Relaxed point defects in TeSe4Be4Mg (P21)

Each is one defect in a periodic cell, named by the atoms that it adds and removes. Nearby atoms may have rearranged, and its site needn't be the most stable one. Unless it was free, the lattice is the bulk crystal's, which may come from another functional.

N in place of one Se atom (Be32Mg8NSe31Te8, charge -1), loosely relaxed in r2SCAN+rVV10:
80
Lattice="3.3237 -6.2443 9.5715 -3.3237 -6.2443 -9.5715 13.1979 0 0.036" pbc="T T T"
Se 5.508 -6.192 -7.858
Be 7.653 -6.875 -7.776
Se -1.105 -6.175 -7.82
Be 1.025 -6.871 -7.717
Mg 4.305 -7.052 -5.776
Se 8.553 -6.177 -5.792
Mg 10.923 -7.15 -5.727
Se 1.912 -6.176 -5.75
Be 8.801 -3.937 -5.656
Be 2.126 -3.929 -5.634
Be 1.085 -7.116 -3.869
Be 7.723 -7.069 -3.896
Se 1.281 -9.339 -3.767
Se 7.959 -9.295 -3.789
Mg -1.037 -3.995 -3.808
Mg 5.552 -3.916 -3.792
Se 7.945 -3.059 -3.779
Se 1.282 -2.993 -3.77
Se -1.026 -6.511 -3.648
Se 5.587 -6.468 -3.641
Be 8.87 -10.021 -1.851
Te 2.242 -6.208 -1.899
Te 8.87 -6.201 -1.911
Be 8.896 -3.735 -1.851
Be 2.233 -10.012 -1.834
Be 4.533 -7.067 -1.751
Be 2.203 -3.743 -1.847
Se 11.013 -3.008 -1.751
Se 11.011 -9.363 -1.736
Se 4.368 -9.308 -1.711
Be 11.145 -7.125 -1.747
Se 4.352 -3.064 -1.714
Se 5.56 -12.454 0.032
Be 5.551 -10.173 -0.025
Be 12.153 -10.191 -0.006
Se 1.049 -9.321 -0.029
Se 7.656 -9.332 -0.049
Be 5.547 -3.915 -0.024
Be 12.147 -3.907 -0.046
Se 1.052 -3.085 -0.009
Se 7.664 -3.085 -0.047
Be 1.048 -0.779 0.046
Be 7.694 -0.8 -0.008
Be 1.039 -7.05 0.082
Be 7.664 -7.044 0.05
Se 5.554 -6.198 0.07
Se 12.136 -6.208 0.068
Be 2.058 -10.169 1.804
Be 8.661 -10.195 1.78
Se 2.184 -6.224 1.805
Se 8.826 -6.194 1.768
Be 2.058 -3.991 1.814
Be 8.67 -3.953 1.788
Te 4.354 -9.325 1.931
Te 10.95 -9.334 1.949
Be 4.32 -6.858 1.875
Be 10.984 -6.886 1.897
Te 4.344 -3.076 1.934
Te 10.97 -3.088 1.941
Se 7.591 -9.584 3.654
Se 14.232 -9.513 3.712
Se 7.589 -3.361 3.658
Mg 7.522 -7.026 3.829
Se 11.946 -6.211 3.826
Se 14.289 -3.455 3.795
Se 5.11 -6.178 3.865
Be 5.445 -3.97 3.92
Be 12.134 -3.988 3.917
Mg 14.485 -6.951 4.254
Be 11.032 -7.063 5.673
Be 3.88 -6.956 5.784
Mg 8.89 -3.928 5.783
N 2.328 -6.496 5.943
Se 8.891 -6.475 5.917
Mg 2.346 -4.447 5.888
Be 14.74 -6.96 7.331
Te 5.515 -6.205 7.636
Te 12.245 -6.211 7.592
Be 7.819 -7.067 7.788
Se 15.482 -6.208 9.542

N in place of one Se atom (Be32Mg8NSe31Te8, charge +1), loosely relaxed in r2SCAN+rVV10:
80
Lattice="3.3237 -6.2443 9.5715 -3.3237 -6.2443 -9.5715 13.1979 0 0.036" pbc="T T T"
Se 8.791 -6.174 -9.378
Se -1.074 -6.199 -7.862
Se 5.476 -6.18 -7.832
Be 1.052 -6.898 -7.728
Be 7.58 -6.881 -7.649
Mg 4.285 -7.091 -5.769
Se 1.909 -6.178 -5.783
Mg 10.918 -7.223 -5.749
Se 8.553 -6.193 -5.743
Be 2.151 -3.952 -5.687
Be 8.766 -3.962 -5.647
Be 1.066 -7.069 -3.919
Be 7.735 -7.065 -3.855
Se 1.293 -9.281 -3.823
Se 7.973 -9.287 -3.769
Mg -1.049 -4.008 -3.774
Mg 5.573 -3.973 -3.812
Se 7.954 -3.055 -3.767
Se 1.293 -3.036 -3.817
Se -1.046 -6.514 -3.683
Se 5.584 -6.516 -3.643
Te 2.231 -6.164 -1.968
Be 8.892 -10.017 -1.851
Be 2.106 -9.907 -1.857
Te 8.886 -6.178 -1.896
Be 4.495 -7.099 -1.78
Be 11.145 -7.113 -1.76
Be 2.179 -3.705 -1.842
Be 8.927 -3.707 -1.843
Se 4.289 -9.364 -1.711
Se 11.023 -9.348 -1.702
Se 4.365 -3.078 -1.722
Se 11.071 -2.951 -1.727
Be 5.547 -10.161 -0.054
Se 7.647 -9.338 -0.072
Se 7.681 -3.076 -0.055
Se 5.599 -12.452 0.033
Se 1.01 -9.272 -0.005
Be 7.646 -7.054 0.014
Be 1.025 -7.009 -0.022
Se 5.544 -6.222 0.023
Be 5.568 -3.943 -0.025
Be 12.138 -3.903 -0.02
Se 1.042 -3.082 0.014
Be 7.787 -0.806 -0.02
Be 12.122 -10.145 0.055
Se 12.123 -6.191 0.065
Be 0.951 -0.822 0.157
Se 2.26 -6.184 1.641
Se 8.758 -6.197 1.738
Be 2.069 -10.193 1.767
Be 8.632 -10.187 1.775
Be 4.367 -6.898 1.821
Be 10.875 -6.869 1.845
Be 2.081 -3.966 1.814
Be 8.671 -3.958 1.783
Te 4.35 -9.335 1.909
Te 4.364 -3.083 1.917
Te 10.914 -9.307 1.978
Te 10.965 -3.076 1.967
Mg 13.972 -7.133 3.421
Se 7.595 -9.587 3.662
Se 14.234 -9.59 3.703
Se 7.598 -3.398 3.659
Mg 7.536 -7.045 3.832
Se 5.105 -6.185 3.827
Se 11.736 -6.152 3.806
Se 14.318 -3.568 3.832
Be 5.459 -3.962 3.902
Be 12.123 -3.95 3.933
Be 4.043 -7.131 5.578
Be 11.054 -7.081 5.713
Mg 8.896 -3.877 5.801
Se 8.89 -6.448 5.943
Mg 2.44 -4.398 5.986
N 3.014 -6.343 6.571
Te 12.388 -6.203 7.553
Te 4.971 -6.102 7.608
Be 15.035 -6.933 7.675
Be 8.279 -7.251 7.823

N in place of one Se atom (Be32Mg8NSe31Te8, atomic moments summing to 0.6 μB), loosely relaxed in r2SCAN+rVV10:
80
Lattice="3.3237 -6.2443 9.5715 -3.3237 -6.2443 -9.5715 13.1979 0 0.036" pbc="T T T"
Se 5.492 -6.197 -7.864
Be 7.628 -6.875 -7.772
Se -1.09 -6.167 -7.849
Be 1.036 -6.869 -7.721
Mg 4.309 -7.061 -5.774
Mg 10.871 -7.055 -5.796
Se 1.921 -6.16 -5.76
Se 8.501 -6.172 -5.781
Be 2.144 -3.924 -5.657
Be 8.787 -3.942 -5.642
Be 1.17 -7.076 -3.864
Be 7.703 -7.077 -3.88
Mg -1.026 -9.557 -3.79
Se 1.448 -9.296 -3.769
Se 7.952 -9.302 -3.783
Mg -1.036 -4.058 -3.814
Mg 5.549 -3.924 -3.784
Se 7.942 -3.059 -3.774
Se 1.281 -3.05 -3.763
Se -1.023 -6.614 -3.652
Se 5.573 -6.477 -3.626
Te 2.249 -6.192 -1.865
Te 8.845 -6.194 -1.899
Be 2.262 -10.018 -1.789
Be 8.818 -10.035 -1.838
Be 2.219 -3.74 -1.826
Be 8.862 -3.739 -1.846
Se 11.008 -3.079 -1.753
Se 4.385 -9.316 -1.683
Be 4.537 -7.075 -1.732
Be 11.103 -7.097 -1.681
Se 4.353 -3.063 -1.703
Se 10.941 -9.337 -1.607
Se 5.557 -12.46 0.028
Be 5.553 -10.183 -0.001
Be 12.169 -10.214 0.042
Se 1.046 -9.327 -0.021
Se 7.647 -9.339 -0.027
Be 5.551 -3.921 -0.022
Be 12.151 -3.918 -0.016
Se 1.05 -3.087 -0.016
Se 7.659 -3.089 -0.041
Be 1.055 -0.791 0.039
Be 7.69 -0.809 -0.013
Be 1.035 -7.056 0.097
Be 7.654 -7.055 0.064
Se 5.55 -6.2 0.085
Se 12.142 -6.202 0.089
Be 2.064 -10.171 1.806
Be 8.659 -10.203 1.792
Se 2.177 -6.224 1.822
Se 8.828 -6.211 1.771
Be 2.083 -3.993 1.773
Be 8.666 -3.973 1.778
Te 4.345 -9.316 1.939
Be 4.318 -6.858 1.885
Be 10.985 -6.889 1.912
Te 4.347 -3.072 1.935
Te 10.946 -3.083 1.937
Te 10.946 -9.333 1.975
Se 7.6 -3.373 3.645
Se 7.597 -9.578 3.663
Se 14.234 -9.549 3.726
Se 14.204 -3.393 3.679
Mg 7.523 -7.022 3.837
Se 11.949 -6.221 3.846
Se 5.09 -6.187 3.888
Be 5.47 -3.995 3.887
Be 12.068 -4 3.919
Mg 14.473 -6.979 4.252
Be 11.03 -7.068 5.693
Be 3.952 -7.045 5.806
Mg 8.878 -3.93 5.789
Se 8.893 -6.47 5.923
N 2.346 -6.883 5.995
Be 14.729 -7.069 7.422
Te 5.499 -6.2 7.625
Te 12.273 -6.214 7.597
Be 7.819 -7.07 7.783
Se 15.489 -6.225 9.551
